Relaxed crystal structures

Ca2SnPF3 (P4/nmm), relaxed in r2SCAN:
{"group": "P4/nmm", "origin": 2, "cell": {"a": 3.859, "c": 17.001}, "sites": [["Ca", "2c", 0.25, 0.25, 0.0799], ["Ca", "2c", 0.25, 0.25, 0.7623], ["Sn", "2c", 0.25, 0.25, 0.4645], ["P", "2c", 0.25, 0.25, 0.3231], ["F", "2a", 0.75, 0.25, 0], ["F", "4f", 0.75, 0.25, 0.1592]]}

Ca2SnPF3 (R-3m), relaxed in r2SCAN:
{"group": "R-3m", "cell": {"a": 3.935, "c": 54.903}, "sites": [["Ca", "6c", 0, 0, 0.3053], ["Ca", "6c", 0, 0, 0.0844], ["Sn", "6c", 0, 0, 0.19], ["P", "6c", 0, 0, 0.4516], ["F", "6c", 0, 0, 0.3477], ["F", "6c", 0, 0, 0.0418], ["F", "6c", 0, 0, 0.2631]]}

Ca2SnPF3 (Pmmn), relaxed in r2SCAN:
{"group": "Pmmn", "origin": 2, "cell": {"a": 3.745, "b": 3.901, "c": 16.753}, "sites": [["Ca", "2a", 0.25, 0.25, 0.0817], ["Ca", "2a", 0.25, 0.25, 0.758], ["Sn", "2b", 0.25, 0.75, 0.5633], ["P", "2a", 0.25, 0.25, 0.3346], ["F", "2b", 0.25, 0.75, 0.0003], ["F", "2b", 0.25, 0.75, 0.1606], ["F", "2b", 0.25, 0.75, 0.8356]]}

Ca2SnPF3 (P-3m1), relaxed in r2SCAN:
{"group": "P-3m1", "cell": {"a": 3.846, "c": 20.377}, "sites": [["Ca", "1a", 0, 0, 0], ["Ca", "2d", "2/3", "1/3", 0.1537], ["Ca", "1b", 0, 0, 0.5], ["Sn", "2d", "2/3", "1/3", 0.3386], ["P", "2d", "1/3", "2/3", 0.4089], ["F", "2d", "2/3", "1/3", 0.0388], ["F", "2c", 0, 0, 0.1149], ["F", "2d", "1/3", "2/3", 0.1929]]}

Ca2SnPF3 (P-3m1), relaxed in r2SCAN:
{"group": "P-3m1", "cell": {"a": 3.886, "c": 19.379}, "sites": [["Ca", "2d", "2/3", "1/3", 0.0802], ["Ca", "2c", 0, 0, 0.2417], ["Sn", "2d", "2/3", "1/3", 0.4117], ["P", "2d", "1/3", "2/3", 0.3383], ["F", "2d", "1/3", "2/3", 0.0406], ["F", "2c", 0, 0, 0.1204], ["F", "2d", "2/3", "1/3", 0.2008]]}

Ca2SnPF3 (P-3m1), relaxed in r2SCAN:
{"group": "P-3m1", "cell": {"a": 3.895, "c": 96.201}, "sites": [["Ca", "2d", "2/3", "1/3", 0.0161], ["Ca", "2c", 0, 0, 0.0484], ["Ca", "2d", "1/3", "2/3", 0.0806], ["Ca", "2d", "2/3", "1/3", 0.1129], ["Ca", "2c", 0, 0, 0.1451], ["Ca", "2d", "1/3", "2/3", 0.1774], ["Ca", "2d", "2/3", "1/3", 0.2097], ["Ca", "2c", 0, 0, 0.2421], ["Ca", "2c", 0, 0, 0.3455], ["Ca", "2c", 0, 0, 0.4485], ["Sn", "2d", "2/3", "1/3", 0.2763], ["Sn", "2d", "1/3", "2/3", 0.3116], ["Sn", "2d", "2/3", "1/3", 0.3795], ["Sn", "2d", "1/3", "2/3", 0.4146], ["Sn", "2d", "2/3", "1/3", 0.4825], ["P", "2d", "1/3", "2/3", 0.2616], ["P", "2d", "2/3", "1/3", 0.3264], ["P", "2d", "1/3", "2/3", 0.3647], ["P", "2d", "2/3", "1/3", 0.4293], ["P", "2d", "1/3", "2/3", 0.4677], ["F", "2d", "1/3", "2/3", 0.0082], ["F", "2c", 0, 0, 0.0241], ["F", "2d", "2/3", "1/3", 0.0404], ["F", "2d", "1/3", "2/3", 0.0563], ["F", "2c", 0, 0, 0.0727], ["F", "2d", "2/3", "1/3", 0.0886], ["F", "2d", "1/3", "2/3", 0.1049], ["F", "2c", 0, 0, 0.1208], ["F", "2d", "2/3", "1/3", 0.1372], ["F", "2d", "1/3", "2/3", 0.1531], ["F", "2c", 0, 0, 0.1695], ["F", "2d", "2/3", "1/3", 0.1853], ["F", "2d", "1/3", "2/3", 0.2017], ["F", "2c", 0, 0, 0.2177], ["F", "2d", "2/3", "1/3", 0.2339]]}

Ca2SnPF3 (P-3m1), relaxed in r2SCAN:
{"group": "P-3m1", "cell": {"a": 3.924, "c": 92.893}, "sites": [["Ca", "2d", "2/3", "1/3", 0.0166], ["Ca", "2c", 0, 0, 0.0498], ["Ca", "2d", "1/3", "2/3", 0.0829], ["Ca", "2d", "2/3", "1/3", 0.1161], ["Ca", "2c", 0, 0, 0.1493], ["Ca", "2d", "1/3", "2/3", 0.1825], ["Ca", "2d", "2/3", "1/3", 0.2157], ["Ca", "2c", 0, 0, 0.2491], ["Ca", "2c", 0, 0, 0.3549], ["Ca", "2d", "2/3", "1/3", 0.4517], ["Sn", "2d", "2/3", "1/3", 0.2843], ["Sn", "2d", "1/3", "2/3", 0.3201], ["Sn", "2d", "2/3", "1/3", 0.3897], ["Sn", "2c", 0, 0, 0.4171], ["Sn", "2d", "1/3", "2/3", 0.4863], ["P", "2d", "1/3", "2/3", 0.2691], ["P", "2d", "2/3", "1/3", 0.3353], ["P", "2d", "1/3", "2/3", 0.3748], ["P", "2d", "1/3", "2/3", 0.432], ["P", "2c", 0, 0, 0.4715], ["F", "2d", "1/3", "2/3", 0.0085], ["F", "2c", 0, 0, 0.0247], ["F", "2d", "2/3", "1/3", 0.0417], ["F", "2d", "1/3", "2/3", 0.0579], ["F", "2c", 0, 0, 0.0748], ["F", "2d", "2/3", "1/3", 0.0911], ["F", "2d", "1/3", "2/3", 0.108], ["F", "2c", 0, 0, 0.1242], ["F", "2d", "2/3", "1/3", 0.1412], ["F", "2d", "1/3", "2/3", 0.1574], ["F", "2c", 0, 0, 0.1744], ["F", "2d", "2/3", "1/3", 0.1906], ["F", "2d", "1/3", "2/3", 0.2076], ["F", "2c", 0, 0, 0.2239], ["F", "2d", "2/3", "1/3", 0.2407]]}

Ca2SnPF3 (P1), relaxed in r2SCAN:
{"group": "P1", "cell": {"a": 5.884, "b": 4.583, "c": 6.383, "alpha": 82.94, "beta": 64.1, "gamma": 87.53}, "sites": [["P", "1a", 0, 0, 0], ["Ca", "1a", 0.5042, 1.0475, -0.0373], ["Ca", "1a", 0.7547, 0.4707, 1.2538], ["Sn", "1a", 0.2307, 0.0388, 0.5773], ["F", "1a", 0.5346, 0.5322, 0.0364], ["F", "1a", 0.626, 0.1115, 0.5783], ["F", "1a", 0.3958, 0.6116, 0.5409]]}

Ca2SnPF3 (P63mc), relaxed in r2SCAN:
{"group": "P6_3mc", "cell": {"a": 3.89, "c": 38.685}, "sites": [["Ca", "2b", "1/3", "2/3", 0.2904], ["Ca", "2b", "2/3", "1/3", 0.3712], ["Ca", "2a", 0, 0, 0.2101], ["Ca", "2b", "2/3", "1/3", 0.1293], ["Sn", "2b", "1/3", "2/3", 0.4564], ["Sn", "2a", 0, 0, 0.0443], ["P", "2a", 0, 0, 0.4196], ["P", "2b", "1/3", "2/3", 0.081], ["F", "2a", 0, 0, 0.2707], ["F", "2b", "2/3", "1/3", 0.3105], ["F", "2b", "1/3", "2/3", 0.3508], ["F", "2b", "1/3", "2/3", 0.23], ["F", "2b", "2/3", "1/3", 0.1901], ["F", "2a", 0, 0, 0.1498]]}

Ca2SnPF3 (P-3m1), relaxed in r2SCAN:
{"group": "P-3m1", "cell": {"a": 3.892, "c": 38.586}, "sites": [["Ca", "1a", 0, 0, 0], ["Ca", "1b", 0, 0, 0.5], ["Ca", "2c", 0, 0, 0.242], ["Ca", "2d", "1/3", "2/3", 0.0805], ["Ca", "2d", "1/3", "2/3", 0.839], ["Sn", "2d", "1/3", "2/3", 0.4153], ["Sn", "2d", "1/3", "2/3", 0.6727], ["P", "2d", "1/3", "2/3", 0.2904], ["P", "2d", "1/3", "2/3", 0.5478], ["F", "2c", 0, 0, 0.0606], ["F", "2c", 0, 0, 0.1811], ["F", "2d", "1/3", "2/3", 0.0199], ["F", "2d", "1/3", "2/3", 0.1411], ["F", "2d", "1/3", "2/3", 0.7785], ["F", "2d", "1/3", "2/3", 0.8997]]}
